Relaxed structures from a DFT study of TiI4 adsorbed on fluorinated monoclinic HfO2(-111), with 18.3 F per nm²

They can include metastable forms and reference structures, such as a clean host or a free molecule. Learned potentials proposed many of the starting structures, and made any amorphous part.

A slab (F48Hf36I4O48Ti), relaxed in r2SCAN+rVV10 with the first 48 atoms held:
137
Lattice="11.8704 0 0 -4.9449 11.0328 0 0 0 32" pbc="T T F"
F 9.338 1.95 5.002
F 3.736 5.632 5
F -1.868 9.308 5
F 0.893 5.012 5.549
F 6.496 1.331 5.55
F 7.156 8.689 5.55
F 2.478 2.905 5.79
F 8.741 6.584 5.793
F 3.136 10.257 5.793
F -0.059 2.375 5.91
F 6.208 6.051 5.912
F 0.603 9.726 5.913
F 7.902 3.656 6.112
F 2.297 7.333 6.113
F -3.308 11.009 6.113
F 10.588 0.273 6.436
F 4.982 3.952 6.436
F -0.624 7.63 6.437
O 4.238 0.622 6.831
Hf 9.644 2.478 6.787
O -1.368 4.301 6.831
Hf 4.039 6.155 6.787
O 4.898 7.978 6.832
Hf -1.566 9.832 6.787
Hf 6.326 0.195 7.047
Hf 0.721 3.875 7.045
Hf 6.986 7.552 7.046
Hf 3.796 2.488 7.232
Hf -1.809 6.166 7.234
Hf 4.457 9.844 7.234
F 8.348 0.873 7.5
F 2.743 4.551 7.499
F -2.862 8.229 7.502
Hf 0.484 0.349 7.714
Hf 6.749 4.027 7.713
Hf 1.143 7.705 7.713
F 1.806 2.053 7.871
O 5.873 2.157 7.941
F 8.072 5.729 7.873
O 0.267 5.835 7.941
F 2.467 9.407 7.875
O 6.533 9.512 7.942
O -0.677 2.062 8.205
O 5.588 5.74 8.205
O -0.017 9.419 8.206
O 8.494 3.226 8.455
O 2.889 6.904 8.455
O -2.716 10.583 8.455
O 3.809 2.92 9.154
O -1.794 6.605 9.168
O 4.464 10.281 9.21
O 6.59 0.149 9.48
O 1.022 3.862 9.459
O 7.258 7.597 9.51
O 0.225 0.248 9.819
O 6.462 3.954 9.797
O 0.877 7.611 9.814
Hf 5.532 1.957 10.062
Hf -0.094 5.631 10.069
O -1.365 4.079 10.195
Hf 6.119 9.368 10.162
O 4.202 0.41 10.26
Hf -0.298 2.301 10.272
Hf 5.985 6.009 10.305
O 4.853 7.791 10.273
Hf 0.379 9.666 10.284
O 9.659 1.684 10.542
Hf 8.519 3.467 10.496
Hf 2.925 7.138 10.51
Hf -2.668 10.821 10.499
O 4.047 5.355 10.574
O -1.578 9.037 10.561
Hf 2.756 3.796 10.692
Hf -2.873 7.468 10.714
Hf 8.353 0.159 10.813
O 1.748 1.847 11.03
O 8.008 5.546 10.968
O 2.42 9.193 11.037
O 7.278 1.92 11.141
O 1.637 5.55 11.312
O -3.957 9.285 11.398
O 4.403 2.794 11.595
O -1.171 6.496 11.614
O 5.122 10.275 11.771
O -0.31 2.443 12.377
O 6.089 6.406 12.354
O 0.421 10.021 12.361
O 9.126 3.912 12.476
O 3.284 7.307 12.596
O 2.637 0.02 12.656
F 6.367 3.897 12.76
O 2.417 3.612 12.872
O -3.183 7.281 12.895
F 0.817 7.417 12.858
O 2.956 10.952 12.991
Hf 1.5 1.79 13.098
Hf 7.773 5.392 13.094
Hf 2.183 9.057 13.099
F 5.715 1.395 13.284
F -0.047 4.857 13.323
F 0.221 0.041 13.389
Hf 4.524 3.315 13.494
Hf -1.126 6.912 13.539
F 6.282 8.723 13.578
Hf 1.989 5.607 13.716
Hf -3.49 9.274 13.652
O -1.448 8.826 13.825
Hf 5.008 10.705 13.822
Hf -1.478 3.301 13.899
O 4.076 5.183 13.925
Hf 4.934 7.012 14.027
Hf -0.612 10.68 13.97
O 9.441 1.587 14.089
F 3.405 1.764 14.332
F 3.975 8.988 14.262
F -2.293 5.448 14.413
F 8.034 3.515 14.602
Hf 7.362 1.552 14.72
F 0.384 2.364 14.7
F 6.679 5.878 14.707
F 0.94 9.325 14.688
F 2.67 7.101 14.892
F 0.214 6.524 14.976
F -2.492 10.633 15.039
F 5.718 2.977 15.113
F 1.87 4.502 15.259
F -3.735 8.344 15.289
F 5.572 0.506 15.442
F 5.949 10.52 15.477
F 3.248 10.954 15.456
F -1.554 3.545 15.943
F 5.123 7.378 15.873
I 7.829 2.218 17.544
I -2.019 6.34 17.684
Ti 10.125 3.812 17.954
I 0.694 3.103 18.198
I 9.473 3.628 20.452

A slab (F48Hf36I4O48Ti), relaxed in r2SCAN+rVV10 with the first 48 atoms held:
137
Lattice="11.8704 0 0 -4.9449 11.0328 0 0 0 32" pbc="T T F"
F 9.338 1.95 5.002
F 3.736 5.632 5
F -1.868 9.308 5
F 0.893 5.012 5.549
F 6.496 1.331 5.55
F 7.156 8.689 5.55
F 2.478 2.905 5.79
F 8.741 6.584 5.793
F 3.136 10.257 5.793
F -0.059 2.375 5.91
F 6.208 6.051 5.912
F 0.603 9.726 5.913
F 7.902 3.656 6.112
F 2.297 7.333 6.113
F -3.308 11.009 6.113
F 10.588 0.273 6.436
F 4.982 3.952 6.436
F -0.624 7.63 6.437
O 4.238 0.622 6.831
Hf 9.644 2.478 6.787
O -1.368 4.301 6.831
Hf 4.039 6.155 6.787
O 4.898 7.978 6.832
Hf -1.566 9.832 6.787
Hf 6.326 0.195 7.047
Hf 0.721 3.875 7.045
Hf 6.986 7.552 7.046
Hf 3.796 2.488 7.232
Hf -1.809 6.166 7.234
Hf 4.457 9.844 7.234
F 8.348 0.873 7.5
F 2.743 4.551 7.499
F -2.862 8.229 7.502
Hf 0.484 0.349 7.714
Hf 6.749 4.027 7.713
Hf 1.143 7.705 7.713
F 1.806 2.053 7.871
O 5.873 2.157 7.941
F 8.072 5.729 7.873
O 0.267 5.835 7.941
F 2.467 9.407 7.875
O 6.533 9.512 7.942
O -0.677 2.062 8.205
O 5.588 5.74 8.205
O -0.017 9.419 8.206
O 8.494 3.226 8.455
O 2.889 6.904 8.455
O -2.716 10.583 8.455
O 3.811 2.913 9.172
O -1.794 6.59 9.172
O 4.472 10.27 9.172
O 6.6 0.203 9.479
O 0.998 3.88 9.481
O 7.261 7.556 9.479
O 0.211 0.25 9.816
O 6.476 3.929 9.816
O 0.871 7.604 9.816
Hf 5.504 1.972 10.089
Hf -0.101 5.649 10.089
Hf 6.163 9.327 10.089
O 4.211 0.419 10.273
Hf -0.292 2.311 10.297
O -1.394 4.097 10.267
Hf 5.973 5.989 10.298
O 4.87 7.774 10.267
Hf 0.367 9.666 10.296
O 9.632 1.685 10.535
Hf 8.53 3.471 10.514
O 4.027 5.362 10.537
Hf 2.925 7.148 10.513
O -1.581 9.038 10.532
Hf -2.681 10.823 10.513
Hf 8.344 0.132 10.715
Hf 2.739 3.807 10.719
Hf -2.868 7.485 10.716
O 1.762 1.848 10.988
O 8.025 5.529 10.989
O 2.419 9.208 10.984
O 7.245 1.904 11.331
O 1.641 5.579 11.338
O -3.967 9.256 11.332
O 4.431 2.861 11.645
O -1.172 6.543 11.638
O 5.09 10.218 11.639
O -0.262 2.553 12.349
O 6.008 6.242 12.354
O 0.39 9.896 12.352
O 2.647 0.041 12.609
O 8.919 3.731 12.605
O 3.312 7.412 12.608
F 0.168 0.048 12.94
O 2.365 3.613 12.857
F 6.434 3.735 12.929
O -3.237 7.298 12.858
F 0.835 7.401 12.945
O 3.025 10.975 12.851
Hf 1.49 1.754 13.085
Hf 7.756 5.436 13.088
Hf 2.149 9.116 13.082
F 5.496 1.199 13.301
F -0.113 4.895 13.314
F 6.153 8.576 13.316
Hf 4.45 3.278 13.58
Hf -1.159 6.96 13.575
Hf 5.101 10.636 13.577
Hf 7.518 1.894 13.766
Hf 1.919 5.572 13.754
Hf -3.691 9.254 13.762
O 4.006 5.15 13.929
O 9.611 1.474 13.961
Hf -1.412 3.299 14.034
Hf 4.854 6.978 14.036
O -1.602 8.827 13.973
Hf -0.752 10.652 14.038
F 3.255 1.82 14.377
F -2.356 5.508 14.383
F 3.901 9.185 14.381
F 0.328 2.117 14.684
F 6.595 5.787 14.695
F 0.997 9.476 14.691
F 8.325 3.383 14.907
F 2.731 7.036 14.919
F -2.894 10.737 14.912
F 5.824 2.822 14.984
F 0.169 6.543 15.015
F 6.434 10.225 15.017
F 7.378 0.73 15.249
F 1.736 4.415 15.238
F 8.016 8.107 15.254
F 4.514 0.15 15.82
F -1.094 3.823 15.821
F 5.201 7.543 15.803
I 4.515 4.514 17.587
I 1.51 1.638 17.897
I 0.607 5.675 18.476
Ti 2.35 3.862 18.787
I 2.859 3.618 21.263

A slab (F48Hf36I4O48Ti), relaxed in r2SCAN+rVV10 with the first 48 atoms held:
137
Lattice="11.8704 0 0 -4.9449 11.0328 0 0 0 32" pbc="T T F"
F 9.338 1.95 5.002
F 3.736 5.632 5
F -1.868 9.308 5
F 0.893 5.012 5.549
F 6.496 1.331 5.55
F 7.156 8.689 5.55
F 2.478 2.905 5.79
F 8.741 6.584 5.793
F 3.136 10.257 5.793
F -0.059 2.375 5.91
F 6.208 6.051 5.912
F 0.603 9.726 5.913
F 7.902 3.656 6.112
F 2.297 7.333 6.113
F -3.308 11.009 6.113
F 10.588 0.273 6.436
F 4.982 3.952 6.436
F -0.624 7.63 6.437
O 4.238 0.622 6.831
Hf 9.644 2.478 6.787
O -1.368 4.301 6.831
Hf 4.039 6.155 6.787
O 4.898 7.978 6.832
Hf -1.566 9.832 6.787
Hf 6.326 0.195 7.047
Hf 0.721 3.875 7.045
Hf 6.986 7.552 7.046
Hf 3.796 2.488 7.232
Hf -1.809 6.166 7.234
Hf 4.457 9.844 7.234
F 8.348 0.873 7.5
F 2.743 4.551 7.499
F -2.862 8.229 7.502
Hf 0.484 0.349 7.714
Hf 6.749 4.027 7.713
Hf 1.143 7.705 7.713
F 1.806 2.053 7.871
O 5.873 2.157 7.941
F 8.072 5.729 7.873
O 0.267 5.835 7.941
F 2.467 9.407 7.875
O 6.533 9.512 7.942
O -0.677 2.062 8.205
O 5.588 5.74 8.205
O -0.017 9.419 8.206
O 8.494 3.226 8.455
O 2.889 6.904 8.455
O -2.716 10.583 8.455
O 3.812 2.909 9.171
O -1.797 6.591 9.177
O 4.475 10.268 9.17
O 6.604 0.197 9.476
O 0.997 3.889 9.487
O 7.265 7.561 9.493
O 0.21 0.251 9.818
O 6.475 3.928 9.816
O 0.874 7.603 9.817
Hf 5.511 1.967 10.086
Hf -0.121 5.662 10.11
Hf 6.172 9.327 10.091
O 4.216 0.418 10.267
Hf -0.29 2.319 10.306
O -1.401 4.099 10.265
Hf 5.974 5.992 10.298
O 4.866 7.777 10.263
Hf 0.363 9.663 10.292
O 9.639 1.683 10.549
Hf 8.53 3.468 10.516
O 4.018 5.359 10.534
Hf 2.93 7.15 10.5
O -1.586 9.046 10.519
Hf -2.682 10.832 10.515
Hf 8.348 0.125 10.71
Hf 2.741 3.792 10.705
Hf -2.851 7.487 10.739
O 1.752 1.855 10.987
O 8.027 5.527 10.984
O 2.42 9.2 10.988
O 7.247 1.895 11.328
O 1.633 5.581 11.358
O -3.964 9.265 11.352
O 4.437 2.849 11.636
O 5.088 10.208 11.634
O -1.157 6.559 11.664
O 5.996 6.255 12.342
O 0.376 9.854 12.349
O -0.234 2.63 12.36
O 2.658 0.081 12.59
O 8.896 3.715 12.61
O 3.268 7.372 12.612
O 3.022 10.961 12.842
F 0.144 0.082 12.922
O 2.392 3.603 12.852
F 6.433 3.734 12.912
O -3.263 7.298 12.87
Hf 1.485 1.76 13.105
Hf 7.737 5.437 13.069
Hf 2.127 9.108 13.082
F 0.816 7.361 13.159
F 5.506 1.182 13.287
F 6.133 8.574 13.315
F -0.117 4.995 13.445
Hf 4.475 3.259 13.574
Hf 2.011 5.572 13.619
Hf 5.082 10.637 13.569
Hf 7.545 1.897 13.738
Hf -1.228 6.984 13.667
Hf -3.718 9.282 13.752
O 9.64 1.486 13.911
O 4.053 5.137 13.891
O -1.657 8.888 13.939
Hf -0.763 10.672 14.037
Hf -1.407 3.331 14.061
Hf 4.856 6.987 14.066
F 3.267 1.827 14.387
F -2.422 5.467 14.379
F 3.893 9.16 14.367
F 0.338 2.152 14.705
F 6.578 5.795 14.682
F 1.002 9.541 14.692
F 8.345 3.337 14.929
F 2.758 6.992 14.921
F -2.963 10.818 14.866
F 5.865 2.794 14.966
F 6.415 10.228 15.005
F 7.435 0.708 15.214
F 1.664 4.571 15.191
F 8.01 8.132 15.249
F -0.279 6.788 15.32
F 4.448 0.125 15.842
F 5.213 7.547 15.829
F -1.127 3.799 15.863
I 4.021 4.316 17.453
I 7.991 5.62 17.873
I 7.026 1.636 18.469
Ti 6.227 4.021 18.741
I 5.782 4.503 21.192
